Relaxed crystal structures

YGaI (R-3m), relaxed in r2SCAN+rVV10:
{"group": "R-3m", "cell": {"a": 4.16, "c": 34.607}, "sites": [["Y", "6c", 0, 0, 0.0582], ["Ga", "6c", 0, 0, 0.343], ["I", "6c", 0, 0, 0.2172]]}

BaSnI (R-3m), relaxed in r2SCAN+rVV10:
{"group": "R-3m", "cell": {"a": 4.788, "c": 38.329}, "sites": [["Ba", "6c", 0, 0, 0.0718], ["Sn", "6c", 0, 0, 0.3483], ["I", "6c", 0, 0, 0.2098]]}

BiCuI (R-3m), relaxed in r2SCAN+rVV10:
{"group": "R-3m", "cell": {"a": 4.196, "c": 36.651}, "sites": [["Cu", "6c", 0, 0, 0.1862], ["Bi", "6c", 0, 0, 0.3572], ["I", "6c", 0, 0, 0.1157]]}

BiTeI (R-3m), relaxed in rev-vdW-DF2:
{"group": "R-3m", "cell": {"a": 4.388, "c": 41.471}, "sites": [["Bi", "6c", 0, 0, 0.0769], ["Te", "6c", 0, 0, 0.3686], ["I", "6c", 0, 0, 0.2064]]}

BiInTe (R-3m), relaxed in r2SCAN+rVV10:
{"group": "R-3m", "cell": {"a": 4.362, "c": 40.158}, "sites": [["In", "6c", 0, 0, 0.4654], ["Bi", "6c", 0, 0, 0.3542], ["Te", "6c", 0, 0, 0.0981]]}

BiPoI (R-3m), relaxed in r2SCAN+rVV10:
{"group": "R-3m", "cell": {"a": 4.434, "c": 42.139}, "sites": [["Bi", "6c", 0, 0, 0.0787], ["Po", "6c", 0, 0, 0.3696], ["I", "6c", 0, 0, 0.2063]]}

BiAlTe (R-3m), relaxed in r2SCAN+rVV10:
{"group": "R-3m", "cell": {"a": 4.183, "c": 40.743}, "sites": [["Al", "6c", 0, 0, 0.4688], ["Bi", "6c", 0, 0, 0.3548], ["Te", "6c", 0, 0, 0.1056]]}

BiPoBr (R-3m), relaxed in rev-vdW-DF2:
{"group": "R-3m", "cell": {"a": 4.389, "c": 39.394}, "sites": [["Bi", "6c", 0, 0, 0.085], ["Po", "6c", 0, 0, 0.3717], ["Br", "6c", 0, 0, 0.2033]]}

LiBiI (R-3m), relaxed in r2SCAN+rVV10:
{"group": "R-3m", "cell": {"a": 4.473, "c": 35.46}, "sites": [["Li", "6c", 0, 0, 0.196], ["Bi", "6c", 0, 0, 0.3103], ["I", "6c", 0, 0, 0.1163]]}
